Relaxed crystal structures

Li2NiGe3O8 (P4332), relaxed in r2SCAN+U:
{"group": "P4_332", "cell": {"a": 8.189}, "sites": [["Li", "8c", 0.5034, 0.5034, 0.5034], ["Ni", "4a", 0.125, 0.125, 0.125], ["Ge", "12d", 0.125, 0.6222, 0.6278], ["O", "8c", 0.3659, 0.3659, 0.3659], ["O", "24e", 0.1, 0.8731, 0.1063]]}

Ni3B7O13I (R3c), relaxed in r2SCAN+U:
{"group": "R3c", "cell": {"a": 8.532, "c": 21.037}, "sites": [["Ni", "18b", 0.6875, 0.8437, 0.3283], ["I", "6a", 0, 0, 0.256], ["B", "18b", 0.6685, 0.833, 0.0809], ["B", "18b", 0.7951, 0.8968, 0.9703], ["B", "6a", 0, 0, 0.0948], ["O", "6a", 0, 0, 0.9895], ["O", "18b", 0.1603, 0.1611, 0.1004], ["O", "18b", 0.7848, 0.8061, 0.9105], ["O", "18b", 0.9712, 0.7089, 0.963], ["O", "18b", 0.0758, 0.3091, 0.0195]]}

La3Ni2TaO9 (P21/c), relaxed in r2SCAN+U:
{"group": "P2_1/c", "cell": {"a": 13.755, "b": 5.685, "c": 9.676, "beta": 89.75}, "sites": [["La", "4e", 0.098, 0.0327, 0.1666], ["La", "4e", 0.3964, 0.0447, 0.8323], ["La", "4e", 0.7472, 0.0573, 0.51], ["Ta", "2c", 0, 0.5, 0], ["Ta", "2d", 0.5, 0, 0.5], ["Ni", "4e", 0.3354, 0.5026, 0.664], ["Ni", "4e", 0.1649, 0.0056, 0.8299], ["O", "4e", 0.1092, 0.4746, 0.1316], ["O", "4e", 0.4507, 0.4773, 0.8078], ["O", "4e", 0.7731, 0.4797, 0.4812], ["O", "4e", 0.2488, 0.3003, 0.7911], ["O", "4e", 0.5817, 0.2826, 0.4682], ["O", "4e", 0.9191, 0.2985, 0.122], ["O", "4e", 0.3898, 0.3014, 0.0633], ["O", "4e", 0.7246, 0.2905, 0.7424], ["O", "4e", 0.0486, 0.2838, 0.4017]]}

Nd3Ni2TaO9 (P21/c), relaxed in r2SCAN+U:
{"group": "P2_1/c", "cell": {"a": 13.523, "b": 5.73, "c": 9.518, "beta": 89.29}, "sites": [["Nd", "4e", 0.0962, 0.0488, 0.1668], ["Nd", "4e", 0.3934, 0.0615, 0.8342], ["Nd", "4e", 0.7458, 0.0753, 0.5131], ["Ta", "2c", 0, 0.5, 0], ["Ta", "2d", 0.5, 0, 0.5], ["Ni", "4e", 0.3359, 0.5035, 0.6627], ["Ni", "4e", 0.1648, 0.0061, 0.8276], ["O", "4e", 0.1135, 0.4656, 0.1265], ["O", "4e", 0.4564, 0.4663, 0.8022], ["O", "4e", 0.7752, 0.4778, 0.4815], ["O", "4e", 0.2469, 0.3086, 0.7947], ["O", "4e", 0.5814, 0.2868, 0.4785], ["O", "4e", 0.9189, 0.3049, 0.1289], ["O", "4e", 0.3849, 0.3096, 0.0615], ["O", "4e", 0.721, 0.2962, 0.745], ["O", "4e", 0.0432, 0.2883, 0.3994]]}

Nd3Ni2Sb3O14 (C2), relaxed in r2SCAN+U:
{"group": "C2", "cell": {"a": 12.986, "b": 7.471, "c": 7.237, "beta": 126.85}, "sites": [["Ni", "2a", 0, 0, 0], ["Ni", "2b", 0, 0.5713, 0.5], ["Nd", "2a", 0, 0.5032, 0], ["Nd", "4c", 0.2443, 0.2565, -0.0153], ["Sb", "2b", 0, -0.0016, 0.5], ["Sb", "4c", 0.7509, 0.2457, 0.5029], ["O", "4c", 0.389, 0.0131, 0.1663], ["O", "4c", 0.6824, -0.004, 0.4315], ["O", "4c", 0.8827, 0.7901, 0.4406], ["O", "4c", 0.8734, 0.1854, 0.4321], ["O", "4c", 0.0875, -0.0018, 0.8301], ["O", "4c", 0.8711, 0.2156, 0.8342], ["O", "4c", 0.8714, 0.7862, 0.8269]]}

Nd3Ni2Ta3O14 (C2), relaxed in r2SCAN+U:
{"group": "C2", "cell": {"a": 13.057, "b": 7.504, "c": 7.224, "beta": 127.2}, "sites": [["Ni", "2a", 0, 0, 0], ["Ni", "2b", 0, 0.5776, 0.5], ["Nd", "2a", 0, 0.502, 0], ["Nd", "4c", 0.2446, 0.256, -0.0161], ["Ta", "2b", 0, -0.0018, 0.5], ["Ta", "4c", 0.7504, 0.2414, 0.5043], ["O", "4c", 0.39, 0.0124, 0.1688], ["O", "4c", 0.6879, -0.0066, 0.4382], ["O", "4c", 0.8827, 0.7907, 0.4427], ["O", "4c", 0.8735, 0.175, 0.4408], ["O", "4c", 0.09, -0.0021, 0.834], ["O", "4c", 0.8716, 0.2205, 0.8408], ["O", "4c", 0.8722, 0.7877, 0.8272]]}

Bi3Ni2Sb3O14 (C2), relaxed in r2SCAN+U:
{"group": "C2", "cell": {"a": 12.958, "b": 7.466, "c": 7.307, "beta": 126.35}, "sites": [["Ni", "2a", 0, 0, 0], ["Ni", "2b", 0, 0.5776, 0.5], ["Bi", "2a", 0, 0.4683, 0], ["Bi", "4c", 0.2677, 0.2691, -0.0082], ["Sb", "2b", 0, 0.0016, 0.5], ["Sb", "4c", 0.751, 0.2458, 0.5018], ["O", "4c", 0.3943, 0.0351, 0.17], ["O", "4c", 0.6821, -0.0031, 0.4326], ["O", "4c", 0.8824, 0.7931, 0.4443], ["O", "4c", 0.8734, 0.1872, 0.4294], ["O", "4c", 0.0807, -0.0111, 0.8247], ["O", "4c", 0.8766, 0.2116, 0.8263], ["O", "4c", 0.8677, 0.7946, 0.8241]]}

Ho3Ni2TaO9 (P21/c), relaxed in r2SCAN+U:
{"group": "P2_1/c", "cell": {"a": 13.085, "b": 5.65, "c": 9.275, "beta": 88.64}, "sites": [["Ho", "4e", 0.0955, 0.0617, 0.1701], ["Ho", "4e", 0.3897, 0.0731, 0.8329], ["Ho", "4e", 0.7447, 0.0881, 0.5184], ["Ta", "2c", 0, 0.5, 0], ["Ta", "2d", 0.5, 0, 0.5], ["Ni", "4e", 0.3361, 0.5058, 0.6606], ["Ni", "4e", 0.1633, 0.0049, 0.8263], ["O", "4e", 0.1222, 0.4492, 0.1165], ["O", "4e", 0.4664, 0.4474, 0.7939], ["O", "4e", 0.7847, 0.4614, 0.4746], ["O", "4e", 0.2455, 0.3183, 0.803], ["O", "4e", 0.5842, 0.293, 0.495], ["O", "4e", 0.9176, 0.3147, 0.14], ["O", "4e", 0.3771, 0.3146, 0.0555], ["O", "4e", 0.7138, 0.3066, 0.7438], ["O", "4e", 0.0339, 0.2978, 0.3943]]}

Er3Ni2Sb3O14 (C2), relaxed in r2SCAN+U:
{"group": "C2", "cell": {"a": 12.711, "b": 7.311, "c": 7.071, "beta": 126.95}, "sites": [["Ni", "2a", 0, 0, 0], ["Ni", "2b", 0, 0.5569, 0.5], ["Er", "2a", 0, 0.5028, 0], ["Er", "4c", 0.2459, 0.2531, -0.0123], ["Sb", "2b", 0, -0.0017, 0.5], ["Sb", "4c", 0.751, 0.2467, 0.5027], ["O", "4c", 0.3836, 0.0087, 0.1497], ["O", "4c", 0.677, -0.0031, 0.426], ["O", "4c", 0.8818, 0.7871, 0.4358], ["O", "4c", 0.8738, 0.1926, 0.4268], ["O", "4c", 0.0941, -0.0028, 0.8385], ["O", "4c", 0.8719, 0.2212, 0.8425], ["O", "4c", 0.8725, 0.7812, 0.8356]]}

Er3Ni2Sb3O14 (C2), relaxed in r2SCAN+U:
{"group": "C2", "cell": {"a": 12.06, "b": 7.311, "c": 7.071, "beta": 122.62}, "sites": [["Er", "2a", 0, 0, 0], ["Er", "4c", 0.2459, 0.2497, 0.5042], ["Ni", "2a", 0, 0.5028, 0], ["Ni", "2b", 0, 0.946, 0.5], ["Sb", "2b", 0, 0.5046, 0.5], ["Sb", "4c", 0.249, 0.2561, 0.0008], ["O", "4c", 0.0941, 0.5057, 0.3497], ["O", "4c", 0.1165, 0.9942, 0.3825], ["O", "4c", 0.1182, 0.7159, 0.6721], ["O", "4c", 0.1262, 0.3104, 0.6792], ["O", "4c", 0.1275, 0.7216, 0.0906], ["O", "4c", 0.1281, 0.2817, 0.0987], ["O", "4c", 0.177, 0.006, 0.928]]}

Gd3Ni2TaO9 (P21/c), relaxed in r2SCAN+U:
{"group": "P2_1/c", "cell": {"a": 13.294, "b": 5.698, "c": 9.386, "beta": 88.99}, "sites": [["Gd", "4e", 0.0959, 0.0564, 0.1686], ["Gd", "4e", 0.3915, 0.0682, 0.8333], ["Gd", "4e", 0.7452, 0.0829, 0.5156], ["Ta", "2c", 0, 0.5, 0], ["Ta", "2d", 0.5, 0, 0.5], ["Ni", "4e", 0.3363, 0.505, 0.662], ["Ni", "4e", 0.1639, 0.0055, 0.8273], ["O", "4e", 0.1182, 0.4568, 0.1216], ["O", "4e", 0.4619, 0.4556, 0.7975], ["O", "4e", 0.7809, 0.4679, 0.4767], ["O", "4e", 0.2461, 0.3147, 0.8002], ["O", "4e", 0.5828, 0.2903, 0.4878], ["O", "4e", 0.9179, 0.3114, 0.1352], ["O", "4e", 0.3806, 0.3129, 0.0588], ["O", "4e", 0.7163, 0.3032, 0.7437], ["O", "4e", 0.038, 0.2938, 0.3972]]}

Ho3Ni2TaO9 (P21/c), relaxed in r2SCAN+U:
{"group": "P2_1/n", "cell": {"a": 5.261, "b": 16.98, "c": 7.686, "beta": 90.34}, "sites": [["Ho", "4e", 0.9791, 0.0238, 0.2797], ["Ho", "4e", 0.981, 0.3654, 0.2193], ["Ho", "4e", 0.972, 0.6879, 0.2514], ["Ni", "2b", 0.5, 0, 0], ["Ni", "4e", 0.5011, 0.3294, -0.006], ["Ni", "2c", 0, 0.5, 0], ["Ta", "4e", 0.0056, 0.1627, -0.0102], ["O", "4e", 0.1258, 0.1526, 0.2349], ["O", "4e", 0.1294, 0.4855, 0.253], ["O", "4e", 0.1223, 0.8157, 0.2489], ["O", "4e", 0.7061, 0.1019, 0.0635], ["O", "4e", 0.6809, 0.434, 0.0472], ["O", "4e", 0.6899, 0.7748, 0.0706], ["O", "4e", 0.6823, 0.1075, 0.4433], ["O", "4e", 0.6848, 0.432, 0.4166], ["O", "4e", 0.6811, 0.7624, 0.4438]]}

Tm3Ni2TaO9 (P21/c), relaxed in r2SCAN+U:
{"group": "P2_1/n", "cell": {"a": 5.217, "b": 16.878, "c": 7.662, "beta": 90.31}, "sites": [["Tm", "4e", 0.9789, 0.0244, 0.2821], ["Tm", "4e", 0.9797, 0.3656, 0.2159], ["Tm", "4e", 0.9697, 0.6887, 0.2517], ["Ni", "2b", 0.5, 0, 0], ["Ni", "4e", 0.501, 0.3289, -0.0068], ["Ni", "2c", 0, 0.5, 0], ["Ta", "4e", 0.0059, 0.1618, -0.0112], ["O", "4e", 0.1328, 0.1512, 0.2337], ["O", "4e", 0.1353, 0.4836, 0.2529], ["O", "4e", 0.1282, 0.8147, 0.249], ["O", "4e", 0.7063, 0.1016, 0.0687], ["O", "4e", 0.6784, 0.4344, 0.0471], ["O", "4e", 0.6882, 0.7753, 0.0742], ["O", "4e", 0.679, 0.1084, 0.442], ["O", "4e", 0.6844, 0.4328, 0.4111], ["O", "4e", 0.6805, 0.7623, 0.4417]]}

Nd3Ni2TaO9 (P21/c), relaxed in r2SCAN:
{"group": "P2_1/c", "cell": {"a": 13.504, "b": 5.72, "c": 9.493, "beta": 89.27}, "sites": [["Nd", "4e", 0.0966, 0.0485, 0.1664], ["Nd", "4e", 0.393, 0.0617, 0.8342], ["Nd", "4e", 0.7458, 0.0757, 0.5132], ["Ta", "2c", 0, 0.5, 0], ["Ta", "2d", 0.5, 0, 0.5], ["Ni", "4e", 0.336, 0.503, 0.6624], ["Ni", "4e", 0.1648, 0.0063, 0.8273], ["O", "4e", 0.1135, 0.4664, 0.1271], ["O", "4e", 0.4558, 0.4671, 0.802], ["O", "4e", 0.774, 0.4799, 0.483], ["O", "4e", 0.2467, 0.3079, 0.7937], ["O", "4e", 0.5814, 0.2872, 0.4777], ["O", "4e", 0.9186, 0.3038, 0.1287], ["O", "4e", 0.3847, 0.3095, 0.062], ["O", "4e", 0.7218, 0.2946, 0.7459], ["O", "4e", 0.0438, 0.2886, 0.3994]]}

Nd3Ni2TaO9 (P21/c), relaxed in r2SCAN+U:
{"group": "P2_1/n", "cell": {"a": 5.482, "b": 17.116, "c": 7.858, "beta": 90.09}, "sites": [["Nd", "4e", 0.9871, 0.0189, 0.2717], ["Nd", "4e", 0.9873, 0.362, 0.232], ["Nd", "4e", 0.985, 0.6792, 0.2473], ["Ni", "2b", 0.5, 0, 0], ["Ni", "4e", 0.5008, 0.3303, -0.0015], ["Ni", "2c", 0, 0.5, 0], ["Ta", "4e", 0.0032, 0.1663, -0.0065], ["O", "4e", 0.0929, 0.1582, 0.2384], ["O", "4e", 0.0982, 0.4948, 0.2531], ["O", "4e", 0.0965, 0.8191, 0.2462], ["O", "4e", 0.7115, 0.1012, 0.0434], ["O", "4e", 0.6961, 0.4307, 0.0444], ["O", "4e", 0.7038, 0.7709, 0.0553], ["O", "4e", 0.7011, 0.1027, 0.4548], ["O", "4e", 0.6912, 0.4289, 0.4386], ["O", "4e", 0.691, 0.762, 0.4516]]}

Nd3Ni2TaO9 (P21/c), relaxed in r2SCAN+U:
{"group": "P2_1/n", "cell": {"a": 5.47, "b": 5.722, "c": 23.666, "beta": 90.03}, "sites": [["Nd", "4e", 0.9862, 0.0789, 0.0748], ["Nd", "4e", 0.9877, 0.0603, 0.4249], ["Nd", "4e", 0.9844, 0.0444, 0.7502], ["Ni", "2b", 0.5, 0, 0], ["Ni", "4e", 0.4978, 0.0119, 0.3349], ["Ni", "2c", 0, 0.5, 0], ["Ta", "4e", -0.0045, 0.5112, 0.3346], ["O", "4e", 0.0991, 0.4769, 0.0847], ["O", "4e", 0.0903, 0.4805, 0.4129], ["O", "4e", 0.0961, 0.4584, 0.7485], ["O", "4e", 0.6929, 0.3007, 0.0146], ["O", "4e", 0.7023, 0.3231, 0.3475], ["O", "4e", 0.7148, 0.2883, 0.6854], ["O", "4e", 0.6885, 0.304, 0.1506], ["O", "4e", 0.697, 0.3065, 0.4854], ["O", "4e", 0.6957, 0.2687, 0.8137]]}

Nd3Ni2TaO9 (P21/c), relaxed in r2SCAN+U:
{"group": "P2_1/n", "cell": {"a": 16.386, "b": 5.731, "c": 7.856, "beta": 90.44}, "sites": [["Nd", "4e", 0.995, 0.0687, 0.229], ["Nd", "4e", 0.3388, 0.0554, 0.2599], ["Nd", "4e", 0.651, 0.0609, 0.2655], ["Ni", "2b", 0.5, 0, 0], ["Ni", "4e", 0.1706, -0.0019, 0.0023], ["Ni", "2c", 0, 0.5, 0], ["Ta", "4e", 0.3322, 0.5024, -0.0033], ["O", "4e", 0.0254, 0.4713, 0.2536], ["O", "4e", 0.3651, 0.4705, 0.2405], ["O", "4e", 0.7039, 0.4681, 0.2428], ["O", "4e", 0.2356, 0.3073, 0.0487], ["O", "4e", 0.5699, 0.3087, 0.056], ["O", "4e", 0.8966, 0.2968, 0.039], ["O", "4e", 0.2284, 0.2893, 0.442], ["O", "4e", 0.5691, 0.3031, 0.4578], ["O", "4e", 0.8959, 0.2875, 0.4481]]}
